Relaxed structures: Cmcm Gd3NbO7(111) on I-42d CuGaS2(101)

1 cell of Gd3NbO7(111) on 2 of CuGaS2(101), with [1-10] along [11-1]; the film is strained by +0.5% and −0.6% in the plane and +0.3% along its normal. The learned potential PET-MAD placed the film on the substrate, for up to three pairs of terminations. DFT then relaxed up to 6 Å on each side of the interface, with the rest of the substrate held and the rest of the film rigid, and the same atoms of each slab alone.

The interface (20 Cu, 20 Ga, 24 Gd, 8 Nb, 56 O and 40 S atoms), relaxed in r2SCAN+rVV10:
168
Lattice="-2.6528 5.8653 0 -7.9583 -5.8653 0 0 0 56" pbc="T T F"
S -6.952 1.563 6.761
S -1.647 1.563 6.761
Cu -8.031 -5.598 7.315
Cu -5.378 0.267 7.315
Cu -8.263 -3.011 7.968
Cu -5.611 2.854 7.968
S -9.19 -0.915 8.267
S -3.884 -0.915 8.267
Ga -7.873 0.956 8.718
Ga -2.568 0.956 8.718
S -6.598 -3.18 9.424
S -3.945 2.685 9.424
Ga -5.313 -1.379 10.013
Ga -2.66 4.486 10.013
S -6.64 0.38 10.598
S -1.335 0.38 10.598
Cu -7.958 -3.727 11.175
Cu -5.305 2.138 11.175
S -9.282 -1.967 11.774
S -3.977 -1.967 11.774
Cu -7.958 -0.2 12.366
Cu -2.653 -0.2 12.366
S -6.632 -4.301 12.955
S -3.979 1.565 12.955
Ga -5.306 -2.533 13.549
Ga -2.653 3.332 13.549
S -6.634 -0.767 14.14
S -1.329 -0.767 14.14
Ga -7.958 -4.866 14.732
Ga -5.306 0.999 14.732
S -6.632 2.767 15.326
S -1.326 2.767 15.326
Cu -7.958 -1.333 15.915
Cu -2.653 -1.333 15.915
S -9.282 0.433 16.506
S -3.977 0.433 16.506
Cu -5.306 -3.666 17.098
Cu -2.653 2.199 17.098
S -6.632 -1.901 17.687
S -3.979 3.964 17.687
Ga -5.306 -0.134 18.281
Ga -2.653 5.732 18.281
S -6.634 1.633 18.872
S -1.329 1.633 18.872
Ga -7.958 -2.466 19.464
Ga -5.306 3.399 19.464
S -9.285 -0.699 20.058
S -3.979 -0.699 20.058
Cu -7.958 1.066 20.647
Cu -2.653 1.066 20.647
S -6.629 -3.033 21.238
S -3.977 2.832 21.238
Cu -5.306 -1.267 21.83
Cu -2.653 4.599 21.83
S -6.632 0.499 22.419
S -1.326 0.499 22.419
Ga -7.958 -3.599 23.013
Ga -5.306 2.266 23.013
S -9.287 -1.833 23.604
S -3.982 -1.833 23.604
Ga -7.975 -0.053 24.187
Ga -2.632 -0.072 24.206
S -6.673 -4.185 24.827
S -3.962 1.694 24.776
Cu -5.394 -2.374 25.306
Cu -2.66 3.467 25.382
S -6.651 -0.599 25.962
S -1.292 -0.607 25.995
Cu -5.24 1.105 26.572
Cu -7.92 -4.734 26.718
S -6.561 2.939 26.945
S -1.343 2.907 27.166
Ga -7.97 -1.19 27.73
Ga -2.707 -1.121 27.715
S -4.03 0.571 28.409
Ga -5.259 -3.447 28.618
S -9.217 0.561 28.562
Ga -2.672 2.309 28.934
S -6.56 -1.779 29.394
S -4.1 4.071 29.49
O -6.851 2.211 30.192
O -1.817 2.072 30.524
Nb -5.858 3.411 31.324
O -3.834 -0.787 31.444
Gd -8.386 -2.316 31.54
Gd -8.303 1.081 31.709
O -9.929 -0.696 31.903
O -7.124 -0.576 32.214
Gd -2.903 1.144 32.301
O -4.277 3.118 32.461
O -6.948 -3.406 32.824
O -6.885 2.709 32.76
O -1.728 2.893 33.366
Nb -2.893 4.505 33.483
O -1.447 0.154 33.606
Gd -5.657 -1.286 33.668
O -4.228 0.479 33.973
O -9.598 -0.307 34.517
Gd -5.4 2.29 34.598
Gd -8.068 -4.051 34.7
O -6.921 0.655 34.859
O -3.761 3.833 35.127
O -7.299 -1.959 35.295
O -4.206 -2.005 35.381
Nb -8.174 -0.275 35.87
Gd -2.958 -0.222 36.057
O -6.518 -4.441 36.448
O -1.527 1.537 36.498
O -4.613 1.569 36.632
Gd -5.605 -2.465 37.065
O -9.338 -1.043 37.309
Gd -2.93 3.138 37.293
O -6.809 -0.351 37.388
O -1.5 -0.999 37.708
O -4.227 -0.64 38.002
Gd -7.978 -5.072 38.13
Nb -5.543 0.878 38.254
O -6.761 2.408 38.487
O -6.87 -3.073 38.821
O -4.19 2.134 39.155
Gd -7.986 -1.294 39.313
Gd -2.771 -1.634 39.448
O -1.727 3.087 39.445
O -6.184 0.166 39.924
O -9.426 0.294 40.082
O -1.957 0.4 40.116
Nb -2.831 2.054 40.581
Gd -5.586 -3.71 40.73
O -4.133 -1.975 41.237
O -3.819 3.779 41.187
O -7.219 -1.942 41.371
Gd -0.252 -0.111 41.804
Gd -5.536 -0.373 42.032
O -3.986 1.311 42.048
O -1.456 2.003 42.127
O -6.759 1.355 42.447
O -6.832 -4.151 42.741
Gd -5.278 3.147 42.869
Nb -8.149 -2.633 42.993
O -9.367 -1.103 43.226
O -1.518 -0.719 43.56
O -6.796 -1.377 43.894
Gd -8.04 0.683 44.111
Gd -2.61 1.075 44.15
O -4.3 -0.446 44.154
O -8.787 -3.264 44.712
O -4.086 2.667 44.721
O -4.727 -3.116 44.822
Nb -5.413 -1.392 45.359
Gd -2.975 4.594 45.365
O -6.462 0.312 45.783
O -9.422 0.345 45.853
O -1.688 0.353 46.092
Gd -5.564 2.268 46.374
O -4.081 -1.546 46.799
Gd -8.11 -3.908 46.921
O -6.658 -2.044 46.923
O -4.2 3.985 47.371
Gd -8.029 -0.098 47.458
O -3.896 1.204 47.498
O -9.376 -2.104 47.614
Nb -2.72 -0.295 47.891
O -6.648 1.619 48.143
O -6.616 -4.38 48.453
Gd -5.229 -2.662 48.542
Gd -2.948 2.801 48.639
O -1.634 1.017 48.753
O -3.521 -1.185 49.316

The strained slab of Cmcm Gd3NbO7(111) alone (24 Gd, 8 Nb and 56 O atoms), relaxed in r2SCAN+rVV10:
88
Lattice="-2.6528 5.8653 0 -7.9583 -5.8653 0 0 0 32" pbc="T T F"
O -6.747 2.179 6.551
O -1.469 2.005 6.76
O -3.541 -0.642 7.042
Nb -5.86 3.497 7.426
Gd -8.3 -2.33 7.638
O -9.715 -0.567 8.041
O -6.778 -0.649 8.015
Gd -2.807 1.226 8.16
Gd -7.964 1.112 8.306
O -4.135 3.241 8.326
O -6.849 -3.306 9.027
O -4.141 -2.74 8.984
O -1.678 3.011 9.453
Nb -2.869 4.591 9.451
O -1.412 0.229 9.609
Gd -5.682 -1.182 9.806
O -4.208 0.556 10.037
O -9.619 -0.216 10.63
O -7.061 0.766 10.598
Gd -5.327 2.378 10.684
Gd -8.097 -3.952 10.753
O -3.733 3.929 11.137
O -7.317 -1.812 11.414
O -4.15 -1.933 11.522
Nb -8.212 -0.141 11.928
Gd -2.941 -0.115 12.076
O -6.514 -4.302 12.506
O -1.522 1.675 12.557
O -4.608 1.708 12.691
Gd -5.6 -2.326 13.123
O -9.334 -0.904 13.368
O -6.804 -0.213 13.447
Gd -2.926 3.277 13.351
O -1.495 -0.861 13.766
O -4.222 -0.502 14.06
Gd -7.973 -4.934 14.188
Nb -5.538 1.017 14.312
O -6.756 2.546 14.546
O -6.865 -2.935 14.88
O -4.185 2.273 15.214
Gd -7.982 -1.156 15.371
Gd -2.767 -1.495 15.507
O -1.723 3.226 15.504
O -6.18 0.305 15.982
O -9.421 0.433 16.141
O -1.952 0.539 16.174
Nb -2.826 2.192 16.64
Gd -5.582 -3.571 16.789
O -3.814 3.917 17.245
O -4.128 -1.836 17.296
O -7.214 -1.804 17.43
Gd -0.248 0.028 17.862
Gd -5.531 -0.235 18.09
O -3.981 1.45 18.107
O -1.451 2.141 18.186
O -6.754 1.493 18.505
O -6.828 -4.013 18.799
Gd -5.274 3.285 18.927
Nb -8.144 -2.495 19.052
O -9.362 -0.965 19.285
O -1.513 -0.581 19.619
O -6.791 -1.239 19.953
O -4.295 -0.308 20.213
Gd -8.036 0.821 20.17
Gd -2.605 1.213 20.209
O -8.782 -3.126 20.771
O -4.081 2.806 20.779
O -4.722 -2.977 20.881
Nb -5.409 -1.254 21.418
Gd -2.971 4.732 21.424
O -6.457 0.45 21.841
O -9.418 0.483 21.912
O -1.683 0.491 22.151
Gd -5.56 2.406 22.432
O -4.077 -1.408 22.858
Gd -8.105 -3.77 22.98
O -6.653 -1.906 22.982
O -4.196 4.124 23.43
Gd -8.024 0.04 23.517
O -3.892 1.342 23.556
O -9.371 -1.966 23.672
Nb -2.715 -0.157 23.95
O -6.644 1.757 24.202
O -6.611 -4.241 24.512
Gd -5.224 -2.524 24.601
Gd -2.943 2.94 24.698
O -1.63 1.155 24.812
O -3.517 -1.047 25.375

The interface (20 Cu, 20 Ga, 24 Gd, 8 Nb, 56 O and 40 S atoms), relaxed in r2SCAN+rVV10:
168
Lattice="-2.6528 5.8653 0 -7.9583 -5.8653 0 0 0 56" pbc="T T F"
S -6.952 1.563 6.735
S -1.647 1.563 6.735
Cu -8.031 -5.598 7.289
Cu -5.378 0.267 7.289
Cu -8.263 -3.011 7.941
Cu -5.611 2.854 7.941
S -9.19 -0.915 8.241
S -3.884 -0.915 8.241
Ga -7.873 0.956 8.692
Ga -2.568 0.956 8.692
S -6.598 -3.18 9.398
S -3.945 2.685 9.398
Ga -5.313 -1.379 9.987
Ga -2.66 4.486 9.987
S -6.64 0.38 10.572
S -1.335 0.38 10.572
Cu -7.958 -3.727 11.149
Cu -5.305 2.138 11.149
S -9.282 -1.967 11.748
S -3.977 -1.967 11.748
Cu -7.958 -0.2 12.34
Cu -2.653 -0.2 12.34
S -6.632 -4.301 12.929
S -3.979 1.565 12.929
Ga -5.306 -2.533 13.523
Ga -2.653 3.332 13.523
S -6.634 -0.767 14.114
S -1.329 -0.767 14.114
Ga -7.958 -4.866 14.706
Ga -5.306 0.999 14.706
S -6.632 2.767 15.299
S -1.326 2.767 15.299
Cu -7.958 -1.333 15.889
Cu -2.653 -1.333 15.889
S -9.282 0.433 16.48
S -3.977 0.433 16.48
Cu -5.306 -3.666 17.072
Cu -2.653 2.199 17.072
S -6.632 -1.901 17.661
S -3.979 3.964 17.661
Ga -5.306 -0.134 18.254
Ga -2.653 5.732 18.254
S -6.634 1.633 18.846
S -1.329 1.633 18.846
Ga -7.958 -2.466 19.437
Ga -5.306 3.399 19.437
S -9.285 -0.699 20.031
S -3.979 -0.699 20.031
Cu -7.958 1.066 20.62
Cu -2.653 1.066 20.62
S -6.629 -3.033 21.212
S -3.977 2.832 21.212
Cu -5.306 -1.267 21.803
Cu -2.653 4.599 21.803
S -6.632 0.499 22.393
S -1.326 0.499 22.393
Ga -7.958 -3.599 22.986
Ga -5.306 2.266 22.986
S -9.287 -1.833 23.578
S -3.982 -1.833 23.578
Ga -7.979 -0.044 24.127
Ga -2.644 -0.072 24.176
S -6.632 -4.145 24.768
S -3.991 1.677 24.78
Cu -5.269 -2.405 25.375
Cu -2.636 3.41 25.364
S -6.649 -0.633 25.854
S -1.235 -0.616 25.907
Cu -8.008 -4.627 26.535
Cu -5.275 1.05 26.585
S -6.551 2.883 27.127
S -1.414 2.909 27.237
Ga -8.144 -1.028 27.516
Ga -2.489 -1.265 27.677
S -3.872 0.434 28.316
S -9.283 0.786 28.334
Ga -5.404 -3.16 28.831
S -6.782 -1.387 29.207
Ga -2.541 2.118 29.158
S -3.833 4.088 29.52
O -4.774 -2.763 30.527
O -2.159 1.521 30.854
Gd -3.601 -0.725 31
Gd -8.631 -0.288 31.029
O -7.318 -4.258 31.15
O -4.681 0.942 31.636
Nb -6.2 -3.079 32.05
Gd -3.544 2.851 32.207
O -7.237 -1.414 32.356
O -10.034 -1.146 32.387
O -7.75 1.247 32.439
O -2.239 -1.018 32.837
O -4.743 -1.754 32.899
Gd -0.691 0.712 32.894
Gd -5.938 0.314 33.295
O -7.137 -3.549 33.729
O -2.125 2.24 33.814
O -5.12 2.401 33.925
Nb -3.452 -1.823 34.327
Gd -8.688 -1.824 34.443
O -4.219 -0.106 34.927
O -10.518 -0.007 35.024
O -7.34 -0.01 35.084
Gd -3.461 1.96 35.633
Gd -6.192 -4.319 35.721
O -4.604 -2.596 35.675
O -4.732 4.055 35.868
O -7.347 -2.511 36.194
O -2.115 3.713 36.488
Gd -5.866 -0.719 36.616
Nb -3.432 5.232 36.74
O -1.996 0.896 36.974
O -4.759 1.28 37.307
O -7.384 -5.243 37.642
Gd -5.875 3.059 37.799
Gd -8.618 -3.145 37.935
O -7.574 1.575 37.931
O -4.073 4.52 38.41
O -4.662 -1.218 38.569
O -7.804 -1.111 38.602
Nb -8.678 0.542 39.067
Gd -3.475 0.644 39.216
O -7.013 -3.598 39.673
O -2.021 2.379 39.724
O -5.107 2.412 39.858
Gd -6.099 -1.622 40.29
O -9.832 -0.201 40.535
Gd -3.425 3.981 40.518
O -7.303 0.491 40.614
O -1.994 -0.157 40.933
O -4.721 0.202 41.227
Gd -8.472 -4.23 41.355
Nb -6.037 1.721 41.479
O -4.602 -2.615 41.713
O -7.364 -2.231 42.046
O -4.684 2.977 42.381
Gd -8.48 -0.452 42.538
Gd -3.266 -0.791 42.674
O -2.221 3.929 42.67
O -6.678 1.008 43.149
O -7.268 -4.729 43.308
O -2.451 1.242 43.341
Nb -3.328 2.911 43.803
Gd -6.147 -2.821 44.058
O -4.696 -1.099 44.395
O -4.328 4.604 44.402
O -7.664 -1.177 44.574
Gd -0.761 0.765 44.958
Gd -6.156 0.505 45.221
O -4.538 2.091 45.205
O -1.979 2.804 45.317
O -7.29 2.309 45.909
O -7.381 -3.36 46.061
Gd -3.176 -1.791 46.084
O -9.904 -0.416 46.136
Nb -8.648 -1.884 46.275
O -1.967 0.214 46.751
O -7.385 -0.451 47.098
Gd -3.292 1.913 47.059
O -4.644 0.009 47.205
O -1.615 3.426 47.834
O -4.589 3.454 47.774
Gd -5.853 -4.149 47.939
Gd -3.124 5.15 48.056
Nb -6.017 -0.483 48.41
O -7.37 -5.068 48.932
O -5.805 -2.192 49.001
O -6.713 0.881 49.345

The strained slab of Cmcm Gd3NbO7(111) alone (24 Gd, 8 Nb and 56 O atoms), relaxed in r2SCAN+rVV10:
88
Lattice="-2.6528 5.8653 0 -7.9583 -5.8653 0 0 0 32" pbc="T T F"
O -5.485 -1.946 6.521
Gd -8.548 -0.165 7.048
O -7.266 -4.228 7.076
Gd -3.618 -0.565 7.221
O -2.221 1.158 7.306
O -4.851 1.048 7.599
Nb -6.204 -2.918 7.954
O -2.22 4.737 7.967
O -7.621 1.455 8.23
Gd -3.437 2.762 8.272
O -7.393 -1.313 8.479
Gd -0.689 0.712 8.879
O -4.775 -1.691 9.004
O -2.223 -1.088 8.975
Gd -5.984 0.368 9.372
O -7.124 -3.54 9.737
O -2.089 2.31 9.913
O -5.106 2.376 10.018
Nb -3.431 -1.825 10.411
Gd -8.598 -1.88 10.568
O -4.207 -0.099 10.999
O -10.487 -0.053 11.07
O -7.325 0.008 11.142
Gd -6.202 -4.321 11.734
Gd -3.444 1.964 11.71
O -4.598 -2.604 11.759
O -4.722 4.056 11.955
O -7.319 -2.513 12.269
O -2.087 3.711 12.562
Gd -5.838 -0.721 12.691
Nb -3.404 5.23 12.815
O -1.968 0.894 13.048
O -4.731 1.278 13.382
O -7.356 -5.245 13.716
Gd -5.847 3.058 13.874
Gd -8.59 -3.147 14.009
O -7.546 1.574 14.006
O -4.045 4.518 14.485
O -4.634 -1.22 14.643
O -7.776 -1.113 14.677
Nb -8.65 0.54 15.142
Gd -3.447 0.642 15.291
O -6.985 -3.6 15.748
O -1.993 2.377 15.798
O -5.079 2.41 15.932
Gd -6.071 -1.624 16.364
O -9.804 -0.202 16.609
Gd -3.397 3.979 16.593
O -7.275 0.489 16.688
O -1.966 -0.159 17.008
O -4.693 0.2 17.302
Gd -8.444 -4.232 17.43
Nb -6.01 1.719 17.554
O -4.574 -2.617 17.787
O -7.336 -2.233 18.121
O -4.656 2.975 18.455
Gd -8.452 -0.454 18.613
Gd -3.238 -0.793 18.748
O -2.194 3.928 18.745
O -6.65 1.007 19.224
O -7.24 -4.731 19.382
O -2.423 1.241 19.416
Nb -3.3 2.909 19.878
Gd -6.119 -2.823 20.132
O -4.668 -1.101 20.469
O -4.3 4.602 20.476
O -7.636 -1.179 20.648
Gd -0.733 0.763 21.032
Gd -6.128 0.503 21.296
O -4.51 2.089 21.28
O -1.951 2.802 21.392
O -7.262 2.307 21.984
O -7.353 -3.362 22.136
Gd -3.149 -1.793 22.158
O -9.876 -0.418 22.211
Nb -8.62 -1.886 22.349
O -1.939 0.212 22.825
Gd -3.264 1.911 23.133
O -7.357 -0.453 23.172
O -4.616 0.007 23.279
O -4.561 3.452 23.849
O -1.587 3.424 23.909
Gd -5.825 -4.151 24.014
Gd -3.096 5.148 24.13
Nb -5.989 -0.485 24.484
O -7.342 -5.07 25.006
O -5.777 -2.194 25.076
O -6.685 0.879 25.419
